Crystal record: Ir3Ge (I4/mcm)

This crystal was modelled from Pd3Ge (I4/mcm; itself a constructed crystal) by replacing Pd by Ir.

Method
We optimised the atoms and lattice with plane-wave r2SCAN in our DFT code, keeping the symmetry. For comparison we relaxed it with the hybrid HSE06 (our DFT code) and PBEsol (our DFT code).

Computing times, on virtual CPUs of a shared AMD EPYC server
Method | k-points | One run
r2SCAN (our DFT code) | 10×10×10 | 81 s on 1 CPU
PBEsol (our DFT code) | 10×10×10 | 55 s on 1 CPU
MS1 (VASP) | 10×10×10 | not given
r2SCAN+SOC (our DFT code) | 10×10×10 | 3.9 min on 16 CPUs
HISS (our DFT code) | 8×8×8 | 79 s on 8 CPUs
HSE06 (our DFT code) | 8×8×8 | 70 s on 8 CPUs
One run is the wall time to compute the 8-atom cell from scratch, at fixed geometry with those k-points, plus any analysis of its bands, orbitals and charges, which differs between methods.

The resistivity is only the part that phonons cause in a perfect, ordered crystal, by the Boltzmann equation with harmonic phonons and no thermal expansion. In tests, half of 74 compounds measured 1.1 to 2 times r2SCAN's value, or 1.2 to 2.1 times PBEsol's, in part from their defects. A quarter measured more, carbides often several times as much, and a few about a third less than was computed. Spin-orbit coupling is left out, and can matter with Ir: in tests with Ta, W, Re, Ir and Pt, leaving it out put the resistivity 4 to 36% low. The mean over directions is the inverse of the mean conductivity, and is near a polycrystal's value. HSE06 tends to make a metal's bands too wide and its moments too large, so a GGA is often nearer to measurement.

Structure
{"space_group": "I4/mcm (No. 140)", "abc_angstrom": [5.282, 5.282, 8.184], "angles": [90, 90, 90], "sites": [["Ge", "4b", 0, 0.5, 0.25], ["Ir", "4a", 0, 0, 0.25], ["Ir", "8h", 0.3128, 0.1872, 0]]}

Stability
At 0 K, r2SCAN finds no imaginary vibration in a supercell of 64 atoms.

Properties
Property | Method and value
Formation energy (eV/atom) | r2SCAN gives −0.092, HSE06 gives −0.217, PBEsol gives −0.109
Volume per atom (Å³) | r2SCAN gives 14.27, HSE06 gives 14.08, PBEsol gives 14.13
Resistivity from phonons at 300 K (mean over directions), in μΩ cm | r2SCAN gives 87.2, PBEsol gives 74.5
Bulk modulus (GPa) | HSE06 gives 323, PBEsol gives 312

It has no band gap in r2SCAN, and the states at the Fermi level are mainly Ir d. It has none in HISS or HSE06 either.